Relaxed crystal structures

SrAg2In3 (P6/mmm), relaxed in r2SCAN:
{"group": "P6/mmm", "cell": {"a": 6.069, "c": 4.621}, "sites": [["Sr", "1a", 0, 0, 0], ["Ag", "2c", "1/3", "2/3", 0], ["In", "3g", 0.5, 0, 0.5]]}

Ag3CdIn (P21/m), relaxed in r2SCAN:
{"group": "P2_1/m", "cell": {"a": 5.137, "b": 4.823, "c": 8.032, "beta": 108.3}, "sites": [["Ag", "2e", 0.0593, 0.25, 0.2996], ["Ag", "2e", 0.2724, 0.25, 0.6974], ["Ag", "2e", 0.874, 0.25, 0.903], ["Cd", "2e", 0.6867, 0.25, 0.5139], ["In", "2e", 0.4598, 0.25, 0.1082]]}

MgAg3In3 (R-3m), relaxed in r2SCAN:
{"group": "R-3m", "cell": {"a": 4.718, "c": 45.847}, "sites": [["Ag", "6c", 0, 0, 0.0474], ["Mg", "6c", 0, 0, 0.1099], ["In", "6c", 0, 0, 0.1815], ["Ag", "6c", 0, 0, 0.2443], ["In", "6c", 0, 0, 0.3149], ["In", "6c", 0, 0, 0.3986], ["Ag", "6c", 0, 0, 0.4625]]}
